Relaxed structures from a DFT study of gaseous Ta(NEt)I3; name: (ethylimido)triiodotantalum

They can include metastable forms and fragments. An ion may have rearranged or come apart. Learned potentials proposed many of the starting structures.

The neutral form of Ta(NEt)I3 (2 C, 5 H, 3 I, 1 N and 1 Ta atoms, singlet), relaxed in ωB97X-D3(BJ):
12
pbc="F F F"
Ta -1.503 -0.081 -1.502
C 1.107 -0.449 1.436
C 0.868 0.688 0.448
N -0.2 0.373 -0.453
H 0.206 -0.639 2.024
H 1.368 -1.367 0.906
H 1.922 -0.195 2.118
H 1.772 0.884 -0.139
H 0.614 1.612 0.978
I -3.352 1.748 -1.206
I -0.515 -0.133 -3.925
I -2.288 -2.44 -0.683

The cation of Ta(NEt)I3 (2 C, 5 H, 3 I, 1 N and 1 Ta atoms, charge +1, doublet), relaxed in ωB97X-D3(BJ):
12
pbc="F F F"
Ta 1.282 -0.969 1.523
C -1.107 0.304 -1.554
C -0.518 0.99 -0.331
N 0.244 0.158 0.499
H -0.316 -0.127 -2.171
H -1.658 1.03 -2.153
H -1.793 -0.49 -1.254
H -1.282 1.471 0.303
H 0.147 1.831 -0.601
I 2.951 0.467 2.825
I 2.509 -2.55 -0.069
I -0.459 -2.115 2.984

The anion of Ta(NEt)I3 (2 C, 5 H, 3 I, 1 N and 1 Ta atoms, charge -1, doublet), relaxed in ωB97X-D3(BJ):
12
pbc="F F F"
Ta -0.376 1.63 -1.277
C 0.494 -1.081 1.41
C 0.099 -1.265 -0.055
N -0.076 -0.012 -0.71
H 1.423 -0.509 1.481
H 0.634 -2.05 1.903
H -0.28 -0.521 1.939
H -0.833 -1.844 -0.115
H 0.87 -1.852 -0.574
I -3.037 2.098 -1.009
I 0.687 2.107 -3.713
I 0.395 3.298 0.719

The neutral form of Ta(NEt)I2 (2 C, 5 H, 2 I, 1 N and 1 Ta atoms, doublet), relaxed in ωB97X-D3(BJ):
11
pbc="F F F"
Ta -0.458 1.543 -1.706
C -0.077 -0.79 1.485
C 0.616 -0.818 0.127
N 0.149 0.238 -0.724
H -1.157 -0.894 1.364
H 0.285 -1.606 2.116
H 0.12 0.156 1.994
H 0.431 -1.774 -0.373
H 1.7 -0.721 0.249
I -2.883 2.303 -1.02
I 1.274 2.363 -3.512

The cation of Ta(NEt)I2 (2 C, 5 H, 2 I, 1 N and 1 Ta atoms, charge +1, singlet), relaxed in ωB97X-D3(BJ):
11
pbc="F F F"
Ta -0.686 1.048 -2.077
C -0.083 -0.61 1.38
C 0.565 -0.921 0.037
N -0.021 -0.129 -1.018
H -1.153 -0.825 1.355
H 0.375 -1.227 2.155
H 0.06 0.439 1.646
H 0.432 -1.972 -0.236
H 1.638 -0.711 0.049
I -2.394 2.309 -0.657
I 1.268 2.598 -2.633

The anion of Ta(NEt)I2 (2 C, 5 H, 2 I, 1 N and 1 Ta atoms, charge -1, triplet), relaxed in ωB97X-D3(BJ):
11
pbc="F F F"
Ta -0.404 1.559 -1.677
C -0.158 -0.919 1.453
C 0.723 -0.77 0.21
N 0.255 0.256 -0.657
H -1.184 -1.151 1.157
H 0.211 -1.714 2.112
H -0.178 0.022 2.01
H 0.755 -1.732 -0.322
H 1.756 -0.559 0.527
I -2.729 2.742 -0.866
I 0.952 2.267 -3.946
